Relaxed structures: amorphous Zr40Hf30Si30 oxide

A learned potential made each cell by melting and quenching, and DFT then relaxed it at 0 K.

A cell of the glass, with its volume free (Hf10O66Si10Zr13), relaxed in r2SCAN+rVV10:
99
Lattice="10.7684 0 0 0 10.7684 0 0 0 10.7684" pbc="T T T"
O 5.196 9.525 0.154
O 0.811 1.552 0.281
O 8.799 3.535 0.299
O 6.343 1.398 0.368
O 3.066 2.992 0.356
O 6.44 4.537 0.569
O 2.851 0.12 1.033
O 7.199 7.652 1.012
Hf 10.033 0.255 1.097
O 2.283 5.824 1.265
Hf 5.847 6.257 1.327
O 9.605 6.613 1.289
O 9.061 9.277 1.446
Hf 9.988 4.659 1.467
Zr 4.914 0.107 1.605
Zr 7.37 2.671 1.819
Hf 2.11 1.855 1.943
O 8.856 1.475 2.086
O 0.715 3.643 2.448
O 4.115 1.721 2.557
Si 2.693 6.515 2.64
O 0.567 0.541 2.661
O 2.186 8.051 2.733
O 6.532 0.564 2.821
O 8.599 4.177 2.813
O 4.332 6.495 2.781
Hf 8.506 7.728 2.754
O 6.851 6.357 3.147
O 4.356 9.53 3.159
O 6.273 3.469 3.392
O 2.484 2.853 3.849
Si 1.459 4.1 3.836
O 1.952 5.632 3.786
Si 2.964 8.995 3.833
O 6.977 8.93 3.863
O 9.858 8.742 3.986
Si 6.912 10.546 4.172
O 9.073 6.387 4.255
Zr 4.603 2.747 4.382
Zr 5.505 7.462 4.453
O 1.962 10.03 4.5
Hf 0.051 10.47 4.546
Hf 7.65 4.727 4.6
O 8.262 0.304 4.883
O 0.398 4.081 5.039
O 3.482 7.936 4.985
O 4.074 4.452 5.094
O 5.778 0.527 5.257
O 8.814 2.941 5.258
O 0.236 1.422 5.488
O 6.289 5.985 5.596
Si 10.379 2.836 5.687
Zr 9.754 7.586 5.77
O 6.361 3.322 5.916
O 5.624 8.383 6.193
Zr 7.519 1.667 6.341
O 4.128 2.117 6.39
O 10.42 9.533 6.364
O 8.607 5.257 6.489
Si 4.759 0.652 6.697
O 8.191 8 6.728
O 3.72 10.259 6.848
Zr 4.773 4.41 6.993
O 0.136 6.053 7.077
Hf 3.703 8.271 7.121
O 1.676 8.061 7.156
O 10.384 3.306 7.277
O 4.205 6.307 7.29
Si 9.813 4.867 7.437
Zr 6.621 7.024 7.524
O 8.706 0.724 7.593
O 6.022 0.728 7.727
O 6.355 5.056 8.087
Si 0.819 7.161 8.145
Zr 10.014 10.149 8.296
O 0.7 0.739 8.56
O 5.359 8.277 8.615
O 7.492 2.712 8.662
O 10.264 7.924 8.71
O 1.779 3.145 8.923
O 4.1 3.855 8.962
O 9.531 4.706 9
O 1.672 6.368 9.207
O 3.523 1.06 9.255
Zr 7.293 0.827 9.432
O 7.742 6.648 9.401
O 3.08 8.877 9.404
O 8.183 9.625 9.422
Si 3.221 2.588 9.493
Hf 10.638 2.636 9.518
Hf 7.545 4.513 9.588
Si 4.539 8.384 10.007
Zr 1.999 10.568 9.959
O 9.261 1.114 10.091
Zr 2.361 4.935 10.307
Zr 8.849 8.03 10.445
O 0.166 9.701 10.361
O 0.518 4.235 10.711
O 4.498 6.924 10.73

A cell of the glass, with its volume free (Hf10O66Si10Zr13), relaxed in r2SCAN+rVV10:
99
Lattice="10.9144 0 0 0 10.9144 0 0 0 10.9144" pbc="T T T"
Si 2.742 7.66 0.033
O 1.53 6.472 0.209
O 7.871 6.435 0.284
Zr 7.504 10.332 0.262
O 6.113 8.988 0.746
O 5.577 3.199 0.79
Si 5.874 1.644 1.135
O 3.101 8.918 1.11
O 3.755 6.672 1.154
Zr 4.018 4.576 1.299
O 10.48 5.09 1.343
O 10.293 7.697 1.271
O 9.131 9.983 1.327
O 0.684 10.071 1.278
O 2.795 2.492 1.37
O 7.926 4.114 1.507
O 7.416 1.373 1.612
Hf 5.48 7.606 1.923
Zr 0.696 3.305 2.044
Si 2.003 9.573 2.107
Zr 8.646 5.99 2.225
O 5 1.086 2.333
O 2.225 4.914 2.33
Zr 0.838 6.48 2.36
O 10.06 2.276 2.508
O 5.656 5.376 2.498
O 7.381 7.454 2.834
Zr 10.084 9.129 2.871
Hf 8.262 2.734 2.981
O 1.303 8.388 3.022
O 2.604 10.673 3.062
Zr 3.356 1.516 3.332
O 4.066 3.847 3.633
O 9.982 7.021 3.569
O 5.148 8.438 3.625
O 1.65 2.556 3.724
O 0.352 4.952 3.734
O 8.649 4.635 3.807
Si 5.558 4.507 3.922
O 10.591 10.774 3.951
O 6.428 3.095 4.135
O 8.474 9.581 4.282
O 8.248 1.252 4.558
Hf 2.157 4.379 4.562
Zr 6.833 8.401 4.693
Si 9.279 0.005 4.87
O 5.832 5.486 5.13
O 4.182 1.382 5.181
O 2.443 6.261 5.227
Zr 9.812 5.62 5.297
O 8.099 6.992 5.543
Zr 6.294 1.542 5.638
O 6.206 10.366 5.726
O 0.491 4.155 5.983
O 2.739 3.411 6.269
O 0.108 6.805 6.355
O 9.671 10.716 6.427
Si 1.705 6.78 6.577
O 5.844 8.051 6.614
O 8.479 4.685 6.773
Hf 6.834 6.042 6.855
O 1.408 0.26 6.992
Zr 3.205 1.485 7.049
O 7.657 1.888 7.086
Si 5.48 9.61 7.064
O 2.167 8.147 7.222
O 3.932 10.129 7.221
Si 1.404 4.004 7.36
Si 10.737 0.329 7.539
O 5.143 1.756 7.465
O 5.251 5.182 7.727
O 2.139 5.544 7.746
O 10.307 1.8 7.977
Hf 8.984 3.296 8.151
O 2.026 2.797 8.335
O 0.05 4.299 8.359
Hf 2.206 9.708 8.407
O 6.285 10.111 8.355
O 7.5 6.599 8.68
Hf 6.661 1.145 8.794
O 0.06 10.164 8.77
Hf 4.005 5.631 9.067
O 7.134 3.123 9.218
O 2.85 0.607 9.289
O 3.673 7.526 9.591
O 8.288 0.545 9.724
O 10.053 7.016 9.665
Si 8.415 7.198 9.831
O 9.054 4.46 9.884
O 8.46 8.806 10.04
O 1.589 8.695 10.09
O 3.212 4.15 10.248
Zr 0.012 5.177 10.177
Hf 2.351 2.306 10.284
O 5.347 5.461 10.58
Zr 10.52 9.083 10.632
O 5.76 0.807 10.662
Hf 7.086 4.48 10.667
O 0.638 3.133 10.858

A cell of the glass, with its volume free (Hf10O68Si10Zr14), relaxed in r2SCAN+rVV10:
102
Lattice="10.9438 0 0 0 10.9438 0 0 0 10.9438" pbc="T T T"
Zr 10.403 10.733 0.058
Si 4.682 9.129 0.209
O 3.88 1.931 0.573
O 8.927 7.187 0.661
O 4.516 7.606 0.794
Zr 1.927 1.975 0.863
O 1.034 3.845 0.926
O 10.924 8.877 0.956
O 8.76 4.687 1.262
O 3.976 5.06 1.296
O 6.609 6.211 1.261
O 6.325 1.546 1.433
O 4.824 10.214 1.401
O 9.046 0.69 1.647
Zr 8.062 2.653 1.585
O 2.021 7.44 1.615
Si 8.162 6.176 1.671
O 0.562 0.802 1.915
Hf 4.825 3.164 1.942
Si 0.768 8.229 2.245
Si 5.593 0.379 2.328
Hf 3.501 6.509 2.492
O 2.563 2.917 2.692
O 6.702 3.788 2.657
Si 10.166 1.124 2.767
O 9.964 2.77 2.769
O 10.841 7.108 2.989
O 1.36 9.429 3.147
O 4.588 1.38 3.155
Hf 0.748 4.02 3.152
O 6.692 10.599 3.228
O 8.093 6.159 3.341
O 2.131 5.537 3.735
O 9.011 8.764 3.704
O 4.571 4.045 3.858
O 4.951 6.78 3.903
O 9.967 0.515 4.226
Zr 6.255 5.127 4.156
Si 2.063 9.911 4.521
O 2.322 0.578 4.574
O 10.657 5.104 4.617
Hf 9.597 7.08 4.567
Zr 3.346 2.465 4.689
Zr 7.901 10.028 4.666
O 1.117 2.844 4.75
O 3.352 8.984 4.791
O 6.444 8.838 5.372
O 6.943 3.685 5.481
O 0.875 9.876 5.638
O 7.553 0.937 5.675
Hf 1.344 5.601 5.72
Zr 4.797 7.956 5.715
Zr 0.432 1.071 5.802
O 4.979 1.959 5.842
O 0.265 7.293 5.989
Si 6.556 2.15 6.062
O 2.971 4.186 6.068
O 8.179 6.249 6.243
O 5.554 5.873 6.312
O 8.993 8.63 6.257
O 10.047 2.376 6.834
O 2.898 6.858 6.837
O 10.052 10.819 7.059
O 1.766 1.272 7.247
Si 8.405 7.496 7.282
Hf 10.906 8.998 7.292
Zr 7.047 4.679 7.429
Hf 3.952 5.193 7.448
O 0.704 4.638 7.486
O 7.198 2.472 7.583
O 4.758 8.951 7.647
Si 10.391 3.638 7.745
Zr 8.499 0.855 7.925
O 9.007 4.477 7.935
O 1.879 9.426 7.979
O 5.285 3.863 8.111
O 7.065 7.843 8.085
O 7.072 10.43 8.069
O 9.648 7.344 8.335
Si 6.168 9.164 8.479
Zr 2.463 0.329 8.819
O 4.287 1.022 8.839
Zr 2.998 7.94 8.819
O 4.591 6.679 9.041
O 10.601 3.253 9.328
O 3.204 4.655 9.289
O 7.108 5.381 9.434
O 10.573 9.364 9.4
Hf 4.272 2.815 9.635
O 1.457 6.931 9.619
O 9.248 0.649 9.699
O 2.192 2.537 9.787
Zr 1.255 4.513 9.899
Zr 8.831 4.487 10.096
O 5.945 9.144 10.102
O 3.389 9.445 10.184
Hf 10.474 7.543 10.303
O 10.52 5.543 10.366
O 1.279 0.382 10.51
O 8.183 2.742 10.617
Hf 5.383 5.806 10.723
O 5.539 3.771 10.923

A cell of the glass, with its volume free (Hf10O66Si10Zr13), relaxed in r2SCAN+rVV10:
99
Lattice="10.8168 0 0 0 10.8168 0 0 0 10.8168" pbc="T T T"
O 3.711 8.499 0.145
Zr 2.853 5.394 0.158
O 0.195 9.027 0.27
O 9.303 0.326 0.367
O 4.925 6.259 0.379
O 1.762 0.326 0.728
Si 5.839 4.892 0.682
Si 5.055 7.859 0.711
Zr 0.09 7.006 0.795
O 0.818 5.059 1.054
O 8.203 2.581 1.363
O 2.736 2.963 1.609
O 8.609 8.518 1.561
O 5.734 3.665 1.853
O 6.786 5.841 1.865
Hf 1.116 9.772 1.962
O 3.09 5.895 2.128
O 0.101 1.901 2.223
O 1.238 7.753 2.323
Hf 9.176 1.009 2.41
O 5.136 7.817 2.352
Zr 0.836 3.643 2.482
Zr 7.684 3.816 3.029
O 9.659 4.452 2.961
O 2.831 9.558 2.96
O 10.262 10.169 2.992
Zr 4.244 2.62 3.124
Si 6.166 6.658 3.223
O 7.675 10.586 3.301
O 9.795 7.105 3.433
Hf 3.021 7.457 3.414
Hf 8.717 8.771 3.524
O 4.854 0.751 3.666
O 8.367 2.125 3.913
O 6.954 7.854 4.095
O 6.856 5.337 4.157
O 2.621 1.859 4.331
O 4.835 6.463 4.312
O 6.02 2.909 4.375
O 0.946 4.084 4.437
O 3.728 4.125 4.357
Zr 10.358 5.658 4.553
Zr 6.708 0.909 4.669
Zr 3.165 10.6 4.729
O 1.705 6.589 4.901
O 3.842 8.646 5.037
O 1.229 10.24 5.189
Hf 5.361 4.671 5.411
O 9.471 9.24 5.471
O 8.831 4.989 5.609
Hf 2.336 3.325 5.762
Hf 5.571 7.897 5.889
O 5.986 10.064 5.884
O 10.016 0.954 6.02
Si 10.671 10.282 5.977
O 7.464 1.41 6.469
Si 1.358 6.515 6.515
O 10.539 6.802 6.467
O 3.788 0.388 6.597
O 5.229 6.154 6.848
O 4.058 3.738 6.939
O 7.399 7.903 6.852
Si 8.305 4.484 7.013
O 1.395 4.927 7.003
Si 8.926 1.552 7.062
O 1.338 2.315 7.129
O 6.734 4.164 7.051
Si 4.996 10.335 7.19
O 9.298 3.172 7.299
O 2.055 7.602 7.385
Zr 9.194 8.122 7.353
O 10.699 9.731 7.514
O 4.614 8.805 7.664
O 8.65 5.565 8.229
O 5.798 0.157 8.402
Zr 0.554 3.376 8.515
Zr 4.978 4.711 8.469
O 9.145 0.981 8.579
O 3.7 6.08 9.016
Zr 3.013 8.192 9.023
O 1.977 9.873 9.102
O 9.074 8.94 9.227
O 6.597 2.437 9.401
Zr 0.152 10.412 9.521
O 0.679 1.655 9.63
Si 5.76 1.07 9.71
O 2.071 3.772 9.762
Si 8.581 5.159 9.846
O 9.416 3.733 9.869
O 4.27 1.253 10.24
O 1.597 6.894 10.247
Hf 8.356 1.961 10.279
O 7.013 4.913 10.257
O 4.641 4.113 10.463
O 9.267 6.326 10.649
O 6.845 0.384 10.738
Hf 2.488 1.897 10.693
O 6.323 8.409 10.729
Hf 7.986 9.421 10.799

A cell of the glass, with its volume free (Hf10O66Si10Zr13), relaxed in r2SCAN+rVV10:
99
Lattice="10.6475 0 0 0 10.6475 0 0 0 10.6475" pbc="T T T"
O 7.091 5.946 0.06
O 8.217 3.155 0.196
O 1.746 4.803 0.287
Si 3.744 7.526 0.386
Si 5.731 5.106 0.542
O 9.64 5.683 0.731
O 8.318 0.688 0.811
O 5.654 1.116 0.88
O 3.951 9.108 0.916
O 4.456 6.065 0.957
O 0.016 7.909 1.228
O 6.675 8.003 1.25
O 0.552 2.538 1.425
Zr 6.956 9.963 1.448
O 2.468 7.13 1.522
O 1.748 0.094 1.7
Zr 8.587 7.246 1.69
Hf 9.238 2.25 1.801
O 6.057 4.226 1.886
Zr 1.555 8.882 2.164
O 3.186 3.164 2.283
Zr 2.625 5.171 2.274
Hf 5.045 2.292 2.415
O 8.591 9.186 2.648
O 7.245 2.198 2.927
O 10.023 0.823 3.033
Zr 1.825 1.554 3.029
O 7.96 6.049 3.077
O 3.863 0.922 3.303
O 9.291 3.708 3.259
O 6.23 10.531 3.309
O 1.011 5.47 3.366
Hf 7.367 4.241 3.626
O 4.031 5.571 3.636
Si 9.572 10.026 3.656
O 2.755 8.72 3.792
O 0.249 9.108 3.808
Zr 4.505 9.63 4.104
O 5.342 3.344 4.244
O 1.337 2.947 4.608
O 5.544 8.025 4.566
Zr 0.005 4.451 4.73
O 1.691 0.491 4.814
Zr 7.238 1.03 4.775
Si 4.636 4.695 4.819
O 8.747 10.45 4.988
O 7.696 2.914 5.344
O 6.075 5.494 5.34
Zr 1.587 9.093 5.614
Si 6.277 7.214 5.735
O 3.415 4.415 5.847
O 8.99 5.131 5.82
O 7.833 7.451 5.775
O 3.69 9.737 5.946
O 5.863 0.301 6.035
O 2.859 7.104 6.083
O 0.002 8.049 6.174
Hf 1.681 1.91 6.376
O 0.948 5.266 6.376
Si 2.504 5.587 6.591
O 10.418 2.601 6.751
Si 4.519 0.118 6.943
Hf 7.407 4.153 6.902
O 3.671 1.498 6.97
Hf 9.335 6.904 6.981
O 1.002 0.161 7.15
O 5.59 3.676 7.203
O 5.605 7.435 7.212
O 2.008 8.752 7.728
Hf 3.68 7.667 7.989
O 3.2 5.625 8.073
O 8.319 8.417 8.148
O 2.162 3.044 8.175
O 7.79 5.685 8.192
Si 9.979 2.613 8.295
O 8.295 2.881 8.305
O 4.475 9.835 8.279
Zr 4.213 3.172 8.524
Si 1.321 9.999 8.533
O 8.45 0.278 8.785
O 5.484 1.499 8.905
O 10.16 6.496 8.922
O 10.445 3.951 9.145
O 0.006 9.374 9.227
Si 9.062 9.485 9.158
O 0.039 1.567 9.305
Zr 6.799 7.89 9.57
O 2.312 10.613 9.605
O 4.868 7.516 9.725
Hf 7.284 1.49 9.837
Hf 8.767 4.883 9.809
O 2.534 7.531 9.843
O 5.319 4.15 9.977
Hf 4.258 0.18 10.138
O 6.279 9.895 10.085
Zr 1.479 2.807 10.212
O 3.405 2.143 10.324
Zr 0.756 6.574 10.472
O 8.51 8.751 10.536

A cell of the glass, with its volume free (Hf10O68Si10Zr14), relaxed in r2SCAN+rVV10:
102
Lattice="10.8378 0 0 0 10.8378 0 0 0 10.8378" pbc="T T T"
Zr 8.297 5.825 0.208
O 10.22 10.05 0.274
Si 2.986 3.64 0.384
O 10.109 5.043 0.473
O 1.389 3.824 0.6
Hf 2.871 7.719 0.928
O 2.419 9.648 0.885
O 9.615 2.058 0.989
O 1.078 7.004 1.017
O 5.951 3.546 1.055
O 4.948 7.45 1.24
O 8.726 8.244 1.452
Hf 6.654 8.504 1.525
Hf 5.122 5.375 1.565
O 3.274 0.956 1.728
Zr 5.398 1.612 1.65
Si 9.802 9.444 1.696
O 3.586 3.528 1.907
O 7.113 6.309 1.912
Hf 0.611 5.355 1.972
O 7.288 1.602 2.181
Si 8.855 1.489 2.257
O 3.157 5.981 2.376
O 5.693 10.302 2.368
O 9.183 10.732 2.61
O 0.167 9.048 2.742
O 0.889 0.999 2.895
Zr 2.177 10.279 2.872
O 9.766 5.208 3.077
O 2.873 8.351 3.082
O 1.101 3.879 3.338
Zr 2.474 2.387 3.369
O 5.054 2.279 3.504
O 5.637 4.906 3.499
O 9.432 2.202 3.624
O 7.033 8.615 3.552
Si 2.863 6.851 3.744
Si 6.07 9.891 3.938
Zr 7.697 6.323 4.037
O 1.265 6.571 4.047
O 3.104 0.668 4.318
Si 5.073 3.656 4.333
Hf 10.281 3.889 4.55
O 9.307 7.312 4.562
Zr 10.42 0.605 4.659
Zr 0.146 8.165 4.696
O 4.84 9.334 4.792
O 1.162 10.057 4.828
O 6.65 0.277 4.894
O 3.52 3.625 4.953
O 8.29 4.534 4.996
O 3.824 6.721 4.969
O 0.907 2.074 5.197
O 6.463 6.769 5.46
O 9.359 9.874 5.517
O 5.84 3.516 5.761
O 9.445 2.547 6.137
Hf 2.456 0.294 6.202
Zr 5.001 7.895 6.201
O 0.571 4.479 6.335
Si 6.029 0.494 6.401
O 4.502 1.116 6.505
Zr 7.699 3.499 6.615
O 0.119 8.444 6.819
O 3.02 9.367 6.81
Zr 3.991 3.167 6.987
O 8.379 7.795 7.037
Si 9.406 9.052 6.954
O 0.466 0.403 7.109
O 6.031 9.905 7.23
O 6.895 1.549 7.342
Hf 0.292 2.405 7.306
O 2.378 2.064 7.388
O 3.663 7.048 7.474
O 7.9 5.158 7.648
Si 1.265 5.036 7.738
O 2.89 4.708 7.849
Si 7.687 6.737 8.035
O 6.067 7.034 8.115
O 1.002 6.509 8.225
Zr 2.082 8.214 8.18
O 9.068 9.945 8.257
O 5.297 4.018 8.356
O 0.569 3.937 8.735
O 9.791 1.905 8.825
Hf 4.468 5.984 8.969
O 1.566 9.906 9.237
Zr 6.208 10.601 9.229
Zr 10.568 10.831 9.309
O 8.39 6.953 9.492
O 4.297 10.637 9.523
O 3.273 7.521 9.81
Zr 6.444 3.411 9.964
O 8.338 3.913 10.093
O 0.991 1.466 10.194
O 6.316 1.441 10.388
O 3.58 2.404 10.367
Hf 10.429 3.144 10.414
O 6.162 5.54 10.417
Hf 2.701 0.45 10.511
O 6.739 9.375 10.6
O 3.681 5.049 10.732
